Relaxed surfaces of CaTm5MgS8 (P42/mmc)

Miller indices refer to the conventional cell with roughly a = 7.7 Å, c = 10.8 Å. A slab's termination, or an adsorbate's site, needn't be the most stable one. Unless it was free, the lattice is the bulk crystal's, which may come from another functional.

A (001) slab (2 Ca, 2 Mg, 16 S and 10 Tm atoms), relaxed in r2SCAN with the first 15 atoms held:
30
Lattice="7.6805 0 0 0 7.6805 0 0 0 23.4713" pbc="T T F"
Ca 0 0 10.414
Mg 3.84 0 10.414
S 2.008 1.876 10.414
S 5.672 1.876 10.414
Tm 3.84 3.84 10.414
S 2.008 5.805 10.414
S 5.672 5.805 10.414
S 0 0 13.118
S 3.84 0 13.057
Tm 1.947 1.947 13.118
Tm 5.733 1.947 13.118
S 3.84 3.84 13.118
Tm 1.947 5.733 13.118
Tm 5.733 5.733 13.118
S 0 3.84 13.178
S 0 3.84 7.43
S 0 0 7.514
S 3.84 0 7.628
S 3.84 3.84 7.576
Tm 1.931 1.97 7.876
Tm 5.75 1.97 7.876
Tm 1.931 5.711 7.876
Tm 5.75 5.711 7.876
Mg 0 3.84 15.677
Tm 3.84 3.84 15.712
S 1.858 2.057 15.806
S 5.823 2.057 15.806
S 1.858 5.623 15.806
S 5.823 5.623 15.806
Ca 0 0 15.942

A (110) slab (4 Ca, 4 Mg, 32 S and 20 Tm atoms), relaxed in r2SCAN with the first 30 atoms held:
60
Lattice="10.8147 0 0 0 10.8618 0 0 0 23.5785" pbc="T T F"
Tm 2.704 0 10.421
Tm 8.111 0 10.421
S 0 0.094 10.428
S 5.407 10.768 10.428
Mg 0 2.715 10.459
S 2.643 2.715 10.459
S 8.171 2.715 10.459
S 0 5.337 10.49
Tm 2.704 5.431 10.498
Tm 8.111 5.431 10.498
S 5.407 5.525 10.49
S 2.764 8.146 10.459
Mg 5.407 8.146 10.459
S 8.051 8.146 10.459
S 0 2.746 13.081
S 5.407 8.116 13.081
Ca 0 0 13.175
S 2.704 0 13.175
Ca 5.407 0 13.175
S 8.111 0 13.175
Tm 2.704 2.754 13.175
Tm 8.111 2.754 13.175
Tm 0 5.431 13.175
S 2.704 5.431 13.175
Tm 5.407 5.431 13.175
S 8.111 5.431 13.175
Tm 2.704 8.108 13.175
Tm 8.111 8.108 13.175
S 5.407 2.746 13.268
S 0 8.116 13.268
S 5.407 2.641 7.355
S 0 8.221 7.355
S 2.704 0 7.618
S 8.111 0 7.618
S 0 2.679 7.662
S 2.704 5.431 7.665
S 8.111 5.431 7.665
S 5.407 8.183 7.662
Ca 5.407 5.385 7.783
Ca 0 5.477 7.783
Tm 5.407 0.015 7.89
Tm 2.739 2.671 7.92
Tm 8.076 2.671 7.92
Tm 2.668 8.191 7.92
Tm 8.146 8.191 7.92
Tm 0 10.847 7.89
Tm 2.704 0 15.789
Tm 8.111 0 15.789
Mg 5.407 2.708 15.756
Tm 2.704 5.431 15.758
Tm 8.111 5.431 15.758
Mg 0 8.154 15.756
S 2.802 2.716 15.892
S 8.012 2.716 15.892
S 5.407 5.293 15.925
S 0 5.569 15.925
S 2.605 8.145 15.892
S 8.21 8.145 15.892
S 5.407 0.17 16.019
S 0 10.692 16.019

A (210) slab (6 Ca, 6 Mg, 48 S and 30 Tm atoms), relaxed in r2SCAN with the first 38 atoms held:
90
Lattice="10.8147 0 0 0 17.1741 0 0 0 27.3218" pbc="T T F"
S 5.407 4.214 11.885
Tm 2.704 4.306 11.907
Tm 8.111 4.306 11.907
S 0 4.392 11.944
S 0 12.939 11.864
Tm 2.704 12.917 11.956
S 5.407 12.88 12.042
Tm 8.111 12.917 11.956
Mg 0 6.87 12.802
S 2.643 6.87 12.802
S 8.171 6.87 12.802
Tm 0 15.457 12.802
S 2.704 15.457 12.802
Tm 5.407 15.457 12.802
S 8.111 15.457 12.802
Tm 2.704 0.822 13.649
Tm 8.111 0.822 13.649
S 5.407 0.859 13.562
S 0 0.8 13.74
S 0 9.347 13.66
Tm 2.704 9.434 13.697
Tm 8.111 9.434 13.697
S 5.407 9.525 13.72
Ca 0 3.435 14.52
S 2.704 3.435 14.52
Ca 5.407 3.435 14.52
S 8.111 3.435 14.52
S 2.764 12.022 14.52
Mg 5.407 12.022 14.52
S 8.051 12.022 14.52
S 0 6.07 15.299
S 5.407 14.519 15.319
Tm 2.704 14.61 15.342
Tm 8.111 14.61 15.342
Tm 2.704 6.047 15.39
Tm 8.111 6.047 15.39
S 0 14.697 15.379
S 5.407 6.01 15.477
S 2.699 0.111 7.66
Ca 5.407 0.145 7.745
S 8.115 0.111 7.66
Ca 0 0.195 7.788
S 0 2.865 8.149
S 5.407 2.727 8.446
Tm 2.669 2.638 8.713
Tm 8.145 2.638 8.713
S 2.702 5.247 9.266
S 8.112 5.247 9.266
Tm 0 5.14 9.516
Tm 5.407 5.167 9.533
S 5.407 7.817 9.83
S 0 7.745 10.147
S 0 16.273 10.193
S 5.407 16.425 10.238
Tm 2.66 16.456 10.275
Tm 8.155 16.456 10.275
Tm 2.743 7.667 10.387
Tm 8.072 7.667 10.387
S 2.709 10.339 10.983
S 8.106 10.339 10.983
S 2.764 1.748 11.123
Mg 5.407 1.719 11.149
S 8.05 1.748 11.123
Ca 5.407 10.271 11.121
Ca 0 10.349 11.154
Mg 0 0.032 16.106
Tm 0 8.568 16.217
S 2.706 8.569 16.232
S 8.108 8.569 16.232
Tm 5.407 8.59 16.281
S 2.592 17.153 16.255
S 8.222 17.153 16.255
Tm 2.702 2.576 16.995
Tm 8.112 2.576 16.995
S 0 11.147 17.042
S 5.407 11.179 17.019
Tm 2.703 11.005 17.143
Tm 8.112 11.005 17.143
S 0 2.364 17.154
S 5.407 2.656 17.25
Mg 5.407 5.146 17.812
S 2.813 5.102 17.934
S 8.002 5.102 17.934
Tm 2.695 7.701 18.711
Tm 8.12 7.701 18.711
S 5.407 7.528 18.817
S 0 7.572 18.752
Mg 0 10.008 19.256
S 2.431 10.167 19.601
S 8.384 10.167 19.601
